Relaxed point defects in LaAsN2 (P21/c)

Each is one defect in a periodic cell, named by the atoms that it adds and removes. Nearby atoms may have rearranged, and its site needn't be the most stable one. Unless it was free, the lattice is the bulk crystal's, which may come from another functional.

Ge in place of one As atom (As15GeLa16N32, charge +1), loosely relaxed in r2SCAN:
64
Lattice="-10.0715 0 0.4668 4.4079 0 9.5545 0 10.6398 0" pbc="T T T"
N -4.864 2.069 0.726
N -9.707 1.893 1.159
As 0.549 3.701 1.242
As -0.758 8.983 1.229
La -3.18 6.62 1.29
N -2.593 9.236 1.253
La -1.96 1.235 1.414
N -2.586 3.857 1.434
As -5.786 9.069 1.431
As -4.422 3.726 1.498
La -8.327 6.625 1.486
N -7.622 9.22 1.542
N -7.683 3.944 1.578
La -6.993 1.246 1.691
N -0.535 7.224 1.86
N -5.347 7.416 2.179
N 0.214 3.427 3.039
N -4.836 3.354 3.263
As 0.39 1.668 3.684
As -0.862 6.872 3.667
La -3.477 9.296 3.681
N -2.826 1.254 3.791
As -4.648 1.584 3.842
N -2.687 6.559 3.76
La -2.078 3.98 3.887
N -7.726 6.681 3.881
As -5.907 7.02 3.913
La -8.456 9.388 3.949
N -7.853 1.373 4.108
La -7.134 4.091 4.056
N -0.611 8.608 4.316
N -5.773 8.783 4.557
N -0.09 2.051 5.446
N -5.012 1.877 5.636
La 1.484 6.661 5.878
N 2.076 4.016 5.963
N 2.132 9.302 5.961
La 2.744 1.372 6.056
As 0.253 3.772 6.098
As -1.075 9 6.068
N -2.915 9.174 6.115
La -3.554 6.543 6.159
La -2.337 1.218 6.256
As -4.777 3.607 6.302
N -2.961 3.834 6.442
As -6.104 9.092 6.361
N -0.742 7.304 6.795
N -5.759 7.362 7.005
N 0.016 3.449 7.927
N -5.522 3.132 7.96
N 2.026 6.659 8.337
La 1.266 9.359 8.342
N 1.886 1.266 8.525
As 0.067 1.668 8.536
La 2.518 4.079 8.511
N -2.971 6.587 8.622
As -1.151 6.97 8.572
La -3.693 9.229 8.585
N -3.205 1.07 8.684
La -2.215 4.13 8.808
As -6.222 6.94 8.759
Ge -4.792 1.836 8.964
N 4.113 8.659 9.013
N -1.031 8.726 9.19

Ge in place of one As atom (As15GeLa16N32, atomic moments summing to 0.6 μB), relaxed in r2SCAN:
64
Lattice="-10.0715 0 0.4668 4.4079 0 9.5545 0 10.6398 0" pbc="T T T"
N -4.89 2.102 0.716
N -9.68 1.892 1.141
As -0.744 8.962 1.225
N -2.576 9.243 1.238
La -3.188 6.603 1.275
La -1.9 1.242 1.417
N -2.593 3.868 1.423
As -5.789 9.085 1.42
As -4.431 3.742 1.497
La -8.335 6.616 1.471
N -7.623 9.23 1.538
La -7.032 1.289 1.646
N -7.668 3.972 1.606
As -9.505 3.676 1.683
N -0.548 7.203 1.861
N -5.34 7.434 2.175
N 0.207 3.406 3.022
N -4.836 3.36 3.265
As 0.404 1.662 3.698
As -0.87 6.867 3.669
La -3.483 9.3 3.672
N -2.821 1.258 3.782
As -4.644 1.592 3.847
N -2.695 6.58 3.76
La -2.075 3.97 3.888
N -7.73 6.684 3.883
As -5.91 7.018 3.903
La -8.438 9.401 3.954
N -7.84 1.375 4.14
La -7.132 4.085 4.07
N -0.589 8.598 4.324
N -5.781 8.779 4.555
N -0.119 2.07 5.439
N -4.995 1.891 5.648
La 1.464 6.657 5.89
N 2.085 3.996 5.985
N 2.133 9.306 5.982
La 2.805 1.358 6.094
As 0.256 3.777 6.106
As -1.083 8.993 6.072
N -2.921 9.182 6.102
La -3.55 6.544 6.168
La -2.332 1.236 6.278
As -4.781 3.63 6.335
N -2.948 3.868 6.393
As -6.104 9.07 6.364
N -0.771 7.29 6.796
N -5.792 7.33 6.989
N -0.02 3.458 7.921
N -5.411 3.203 8.025
N 2.009 6.675 8.339
La 1.249 9.378 8.351
N 1.893 1.312 8.548
As 0.074 1.686 8.542
La 2.569 4.053 8.51
N -2.993 6.579 8.626
As -1.175 6.953 8.582
La -3.709 9.3 8.585
N -3.114 1.16 8.699
La -2.302 4.04 8.794
As -6.235 6.917 8.75
Ge -4.914 1.615 8.87
N 4.149 8.608 9.023
N -1.04 8.723 9.182

Ge in place of one As atom (As31GeLa32N64, charge -1), loosely relaxed in r2SCAN:
128
Lattice="9.4436 0 9.3211 0.6279 10.6398 -9.7879 -0.6279 10.6398 9.7879" pbc="T T T"
La 2.254 9.376 -6.317
N 2.871 11.992 -6.141
As 1.043 12.282 -6.092
N 0.636 12.613 -4.299
La 2.094 6.612 -3.879
As 4.617 9.024 -3.916
N 2.786 9.293 -3.866
La 3.408 11.935 -3.697
N 2.721 14.614 -3.707
As 0.887 14.352 -3.648
N 0.515 3.426 -1.892
N 0.483 14 -1.862
La 6.972 9.361 -1.655
As 4.448 6.933 -1.469
N 7.576 12.003 -1.492
N 2.612 6.699 -1.416
La 1.938 9.353 -1.42
As 5.75 12.265 -1.441
N 2.557 11.992 -1.265
La 3.259 14.685 -1.255
As 0.726 12.259 -1.212
N 4.712 8.673 -0.812
N 5.337 12.629 0.34
N 0.282 2.027 0.626
N 0.326 12.611 0.576
As 9.338 9.006 0.736
La 6.811 6.6 0.79
N 7.507 9.272 0.787
La 8.159 11.922 0.944
La 1.773 6.591 1.027
As 4.304 9.028 0.973
N 2.472 9.295 1.03
As 5.624 14.353 1.007
N 7.461 14.601 0.96
La 1.778 17.276 1.007
N 2.416 3.989 1.2
La 3.091 11.932 1.184
As 0.576 14.355 1.22
N 2.41 14.613 1.171
As 0.573 3.726 1.285
N 4.554 7.294 1.639
N 4.556 17.931 1.633
N 5.216 3.362 2.793
N 5.208 14.003 2.791
N 0.165 14.011 3.004
N 0.21 3.409 3.094
As 9.177 6.938 3.191
La 6.659 9.362 3.231
N 7.342 6.684 3.251
As 4.142 6.948 3.425
N 7.289 12.004 3.402
As 5.456 12.265 3.447
La 7.985 14.681 3.41
As 4.141 17.583 3.417
N 2.309 6.692 3.482
La 1.623 9.363 3.471
N 2.307 17.33 3.469
La 2.949 4.035 3.645
N 2.246 12.009 3.622
La 2.941 14.684 3.625
As 0.414 12.276 3.673
N 9.433 8.679 3.843
N 4.398 8.686 4.081
N 4.401 19.315 4.085
N 5.034 1.984 5.235
N 5.044 12.609 5.233
N -0.005 12.644 5.448
As 9.025 9.029 5.631
La 6.501 6.601 5.692
N 7.191 9.289 5.685
La 6.49 17.246 5.683
N 7.126 14.604 5.849
As 5.306 3.711 5.905
N 7.141 3.962 5.855
La 1.462 6.619 5.926
As 3.988 9.032 5.869
N 2.154 9.291 5.917
La 7.817 11.929 5.851
As 5.289 14.343 5.901
N 2.099 14.633 6.038
La 2.78 11.945 6.099
As 0.252 14.381 6.116
N 9.277 7.296 6.299
N 9.248 17.903 6.281
N 4.238 7.294 6.525
N 4.23 17.924 6.53
N 4.874 3.357 7.68
N 4.856 13.985 7.679
N 7.035 6.692 8.139
As 8.867 6.956 8.088
La 6.345 9.364 8.131
N 7.021 17.311 8.138
As 8.859 17.56 8.072
La 7.733 4.019 8.302
As 3.832 6.939 8.312
N 6.98 12.019 8.287
La 7.665 14.675 8.297
N 2.003 6.656 8.366
La 1.282 9.434 8.357
As 5.139 12.258 8.352
N 1.999 11.981 8.534
La 2.558 14.64 8.511
Ge 0.071 12.249 8.566
N 9.109 8.699 8.738
N 9.123 19.285 8.741
N 4.091 8.67 8.975
N 4.757 12.6 10.146
As 8.71 9.035 10.53
La 6.186 6.601 10.568
N 6.878 9.297 10.583
La 7.501 11.939 10.743
N 6.821 14.617 10.734
As 3.674 9.029 10.757
N 1.84 9.278 10.816
As 4.984 14.344 10.79
La 2.447 11.95 10.944
N 8.955 7.295 11.181
N 8.95 17.911 11.188
N 6.714 6.678 13.028
As 8.549 6.94 12.968
La 6.033 9.365 13.024
N 6.658 11.997 13.182
As 4.824 12.262 13.24
La 7.352 14.669 13.198
N 8.802 8.672 13.633
As 8.393 9.01 15.423
N 6.561 9.278 15.479
La 7.218 11.922 15.657
